Relaxed structures: Ga4Se3S

Hydrostatic pressure was applied to Ga4Se3S. The atoms and the lattice relaxed at each pressure.

Ga4Se3S (P63mc), relaxed in HSE06+D3 (VASP):
{"group": "P6_3mc", "cell": {"a": 3.708, "c": 32.011}, "sites": [["Ga", "2a", 0, 0, 0.0723], ["Ga", "2a", 0, 0, 0.4958], ["Ga", "2b", "1/3", "2/3", 0.2421], ["Ga", "2b", "1/3", "2/3", 0.3184], ["S", "2b", "1/3", "2/3", 0.1036], ["Se", "2a", 0, 0, 0.2055], ["Se", "2a", 0, 0, 0.3551], ["Se", "2b", "1/3", "2/3", 0.9591]]}

Ga4Se3S (P63mc), at 1.5 GPa, relaxed in HSE06+D3 (VASP):
{"group": "P6_3mc", "cell": {"a": 3.686, "c": 31.259}, "sites": [["Ga", "2a", 0, 0, 0.0727], ["Ga", "2a", 0, 0, 0.4947], ["Ga", "2b", "1/3", "2/3", 0.2417], ["Ga", "2b", "1/3", "2/3", 0.3195], ["S", "2b", "1/3", "2/3", 0.1049], ["Se", "2a", 0, 0, 0.2041], ["Se", "2a", 0, 0, 0.3571], ["Se", "2b", "1/3", "2/3", 0.9571]]}

Ga4Se3S (P63mc), at 1.5 GPa, relaxed in rev-vdW-DF2 (VASP):
{"group": "P6_3mc", "cell": {"a": 3.712, "c": 30.974}, "sites": [["Ga", "2a", 0, 0, 0.073], ["Ga", "2a", 0, 0, 0.4944], ["Ga", "2b", "1/3", "2/3", 0.2414], ["Ga", "2b", "1/3", "2/3", 0.3199], ["S", "2b", "1/3", "2/3", 0.1063], ["Se", "2a", 0, 0, 0.2026], ["Se", "2a", 0, 0, 0.3588], ["Se", "2b", "1/3", "2/3", 0.9555]]}

Ga4Se3S (P63mc), at 1.5 GPa, relaxed in r2SCAN+D3(BJ) (VASP):
{"group": "P6_3mc", "cell": {"a": 3.683, "c": 30.978}, "sites": [["Ga", "2a", 0, 0, 0.0726], ["Ga", "2a", 0, 0, 0.4945], ["Ga", "2b", "1/3", "2/3", 0.2418], ["Ga", "2b", "1/3", "2/3", 0.3197], ["S", "2b", "1/3", "2/3", 0.1053], ["Se", "2a", 0, 0, 0.2037], ["Se", "2a", 0, 0, 0.3577], ["Se", "2b", "1/3", "2/3", 0.9565]]}

Ga4Se3S (P63mc), at 3 GPa, relaxed in HSE06+D3 (VASP):
{"group": "P6_3mc", "cell": {"a": 3.66, "c": 30.55}, "sites": [["Ga", "2a", 0, 0, 0.0734], ["Ga", "2a", 0, 0, 0.4941], ["Ga", "2b", "1/3", "2/3", 0.241], ["Ga", "2b", "1/3", "2/3", 0.3202], ["S", "2b", "1/3", "2/3", 0.1064], ["Se", "2a", 0, 0, 0.2025], ["Se", "2a", 0, 0, 0.3588], ["Se", "2b", "1/3", "2/3", 0.9555]]}

Ga4Se3S (P63mc), at 3 GPa, relaxed in rev-vdW-DF2 (VASP):
{"group": "P6_3mc", "cell": {"a": 3.683, "c": 30.447}, "sites": [["Ga", "2a", 0, 0, 0.0735], ["Ga", "2a", 0, 0, 0.4939], ["Ga", "2b", "1/3", "2/3", 0.241], ["Ga", "2b", "1/3", "2/3", 0.3203], ["S", "2b", "1/3", "2/3", 0.1075], ["Se", "2a", 0, 0, 0.2013], ["Se", "2a", 0, 0, 0.36], ["Se", "2b", "1/3", "2/3", 0.9542]]}

Ga4Se3S (P63mc), at 3 GPa, relaxed in r2SCAN+D3(BJ) (VASP):
{"group": "P6_3mc", "cell": {"a": 3.657, "c": 30.45}, "sites": [["Ga", "2a", 0, 0, 0.0733], ["Ga", "2a", 0, 0, 0.4943], ["Ga", "2b", "1/3", "2/3", 0.2411], ["Ga", "2b", "1/3", "2/3", 0.3199], ["S", "2b", "1/3", "2/3", 0.1066], ["Se", "2a", 0, 0, 0.2023], ["Se", "2a", 0, 0, 0.3587], ["Se", "2b", "1/3", "2/3", 0.9555]]}

Ga4Se3S (P63mc), at 4.5 GPa, relaxed in HSE06+D3 (VASP):
{"group": "P6_3mc", "cell": {"a": 3.633, "c": 30.162}, "sites": [["Ga", "2a", 0, 0, 0.0737], ["Ga", "2a", 0, 0, 0.4938], ["Ga", "2b", "1/3", "2/3", 0.2408], ["Ga", "2b", "1/3", "2/3", 0.3205], ["S", "2b", "1/3", "2/3", 0.1073], ["Se", "2a", 0, 0, 0.2015], ["Se", "2a", 0, 0, 0.3597], ["Se", "2b", "1/3", "2/3", 0.9545]]}

Ga4Se3S (P63mc), at 4.5 GPa, relaxed in rev-vdW-DF2 (VASP):
{"group": "P6_3mc", "cell": {"a": 3.656, "c": 30.064}, "sites": [["Ga", "2a", 0, 0, 0.0737], ["Ga", "2a", 0, 0, 0.4937], ["Ga", "2b", "1/3", "2/3", 0.2407], ["Ga", "2b", "1/3", "2/3", 0.3206], ["S", "2b", "1/3", "2/3", 0.1083], ["Se", "2a", 0, 0, 0.2005], ["Se", "2a", 0, 0, 0.3609], ["Se", "2b", "1/3", "2/3", 0.9533]]}

Ga4Se3S (P63mc), at 4.5 GPa, relaxed in r2SCAN+D3(BJ) (VASP):
{"group": "P6_3mc", "cell": {"a": 3.633, "c": 30.063}, "sites": [["Ga", "2a", 0, 0, 0.0735], ["Ga", "2a", 0, 0, 0.4939], ["Ga", "2b", "1/3", "2/3", 0.241], ["Ga", "2b", "1/3", "2/3", 0.3203], ["S", "2b", "1/3", "2/3", 0.1073], ["Se", "2a", 0, 0, 0.2016], ["Se", "2a", 0, 0, 0.3597], ["Se", "2b", "1/3", "2/3", 0.9545]]}

Ga4Se3S (P63mc), at 6 GPa, relaxed in HSE06+D3 (VASP):
{"group": "P6_3mc", "cell": {"a": 3.609, "c": 29.798}, "sites": [["Ga", "2a", 0, 0, 0.0741], ["Ga", "2a", 0, 0, 0.4935], ["Ga", "2b", "1/3", "2/3", 0.2404], ["Ga", "2b", "1/3", "2/3", 0.3207], ["S", "2b", "1/3", "2/3", 0.1082], ["Se", "2a", 0, 0, 0.2006], ["Se", "2a", 0, 0, 0.3606], ["Se", "2b", "1/3", "2/3", 0.9536]]}

Ga4Se3S (P63mc), at 6 GPa, relaxed in rev-vdW-DF2 (VASP):
{"group": "P6_3mc", "cell": {"a": 3.631, "c": 29.764}, "sites": [["Ga", "2a", 0, 0, 0.0739], ["Ga", "2a", 0, 0, 0.4935], ["Ga", "2b", "1/3", "2/3", 0.2406], ["Ga", "2b", "1/3", "2/3", 0.3208], ["S", "2b", "1/3", "2/3", 0.109], ["Se", "2a", 0, 0, 0.1998], ["Se", "2a", 0, 0, 0.3616], ["Se", "2b", "1/3", "2/3", 0.9526]]}

Ga4Se3S (P63mc), at 6 GPa, relaxed in r2SCAN+D3(BJ) (VASP):
{"group": "P6_3mc", "cell": {"a": 3.611, "c": 29.761}, "sites": [["Ga", "2a", 0, 0, 0.0737], ["Ga", "2a", 0, 0, 0.4937], ["Ga", "2b", "1/3", "2/3", 0.2408], ["Ga", "2b", "1/3", "2/3", 0.3206], ["S", "2b", "1/3", "2/3", 0.108], ["Se", "2a", 0, 0, 0.2009], ["Se", "2a", 0, 0, 0.3604], ["Se", "2b", "1/3", "2/3", 0.9538]]}
